Relaxed structures: P63/mmc Ti(10-10) on Fm-3m SrS(100)

4 cells of Ti(10-10) on 3 of SrS(100), with [1-210] along [001]; the film is strained by +2.8% and −2.6% in the plane and −0.7% along its normal. The learned potential PET-MAD placed the film on the substrate, for up to three pairs of terminations. DFT then relaxed up to 6 Å on each side of the interface, with the rest of the substrate held and the rest of the film rigid, and the same atoms of each slab alone.

The interface (S18Sr18Ti40), relaxed in r2SCAN+rVV10:
76
Lattice="4.2603 4.2603 0 -8.5205 4.2603 0 0 0 43.2" pbc="T T F"
S 0.004 0.003 7.585
Sr -2.126 2.133 7.631
S -4.257 4.264 7.585
S 0.004 4.264 7.585
Sr -6.387 6.393 7.631
Sr -2.126 6.393 7.631
Sr 0.005 0.004 10.573
S -2.127 2.134 10.588
S 2.133 2.134 10.588
Sr -4.255 4.264 10.573
Sr 0.005 4.264 10.573
S -2.127 6.395 10.588
S 0 0 13.595
Sr -2.13 2.13 13.595
Sr 2.13 2.13 13.595
S -4.26 4.26 13.595
S 0 4.26 13.595
Sr -2.13 6.39 13.595
Sr 0 0 16.607
S -2.13 2.13 16.607
S 2.13 2.13 16.607
Sr -4.26 4.26 16.607
Sr 0 4.26 16.607
S -2.13 6.39 16.607
S -0.001 0.001 19.622
Sr -2.13 2.13 19.572
S -4.26 4.258 19.622
S 0 4.26 19.552
Sr -6.367 6.367 19.62
Sr -2.154 6.413 19.619
Sr -0.002 4.264 22.418
Sr -0.122 0.121 22.598
S -2.129 2.13 22.631
Sr -4.139 4.137 22.597
S -6.203 6.205 23.084
S -2.316 6.573 23.083
Ti -6.39 4.26 25.014
Ti -4.258 6.388 25.01
Ti -1.265 2.989 25.059
Ti 1.269 5.53 25.059
Ti 1.474 2.792 25.421
Ti -1.472 5.725 25.424
Ti -0.485 0.485 25.922
Ti -3.777 3.768 25.922
Ti -5.435 5.44 27.372
Ti -3.078 7.344 27.372
Ti 0.009 4.265 27.502
Ti -2.123 2.135 27.595
Ti 0.534 1.561 28.231
Ti -4.785 2.702 28.235
Ti 2.706 3.736 28.233
Ti -2.697 4.789 28.228
Ti -1.06 3.197 29.988
Ti -6.385 4.262 29.988
Ti 1.071 5.327 29.988
Ti -4.255 6.393 29.988
Ti -0.526 0.535 30.76
Ti 1.604 2.665 30.76
Ti -3.721 3.73 30.76
Ti -1.591 5.86 30.76
Ti -2.135 2.129 32.501
Ti -0.005 4.259 32.501
Ti -5.33 5.324 32.501
Ti -3.2 7.454 32.501
Ti 0.531 1.599 33.24
Ti -4.794 2.664 33.24
Ti 2.661 3.729 33.24
Ti -2.664 4.794 33.24
Ti -1.077 3.181 34.887
Ti -6.402 4.246 34.887
Ti 1.054 5.311 34.887
Ti -4.272 6.376 34.887
Ti -0.544 0.525 35.641
Ti 1.586 2.655 35.641
Ti -3.739 3.72 35.641
Ti -1.609 5.85 35.641

The strained slab of P63/mmc Ti(10-10) alone (Ti40), relaxed in r2SCAN+rVV10:
40
Lattice="4.2603 4.2603 0 -8.5205 4.2603 0 0 0 24" pbc="T T F"
Ti 0.959 5.205 6.644
Ti -4.158 6.518 6.637
Ti -0.94 3.302 6.652
Ti -6.504 4.16 6.652
Ti -0.564 0.566 7.411
Ti 1.636 2.639 7.405
Ti -3.722 3.724 7.445
Ti -1.601 5.858 7.375
Ti -2.133 2.137 9.113
Ti 0.008 4.259 9.118
Ti -5.314 5.324 9.096
Ti -3.202 7.462 9.115
Ti 0.54 1.602 9.856
Ti -4.786 2.675 9.854
Ti 2.667 3.731 9.861
Ti -2.665 4.789 9.858
Ti -1.062 3.197 11.611
Ti -6.387 4.263 11.611
Ti 1.068 5.328 11.611
Ti -4.257 6.393 11.611
Ti -0.528 0.535 12.383
Ti 1.602 2.665 12.383
Ti -3.724 3.73 12.383
Ti -1.594 5.86 12.383
Ti -2.137 2.129 14.124
Ti -0.007 4.259 14.124
Ti -5.332 5.324 14.124
Ti -3.202 7.454 14.124
Ti 0.529 1.599 14.863
Ti -4.796 2.664 14.863
Ti 2.659 3.729 14.863
Ti -2.666 4.794 14.863
Ti -1.079 3.181 16.51
Ti -6.404 4.246 16.51
Ti 1.051 5.311 16.51
Ti -4.274 6.376 16.51
Ti -0.546 0.525 17.264
Ti 1.584 2.655 17.264
Ti -3.741 3.72 17.264
Ti -1.611 5.85 17.264
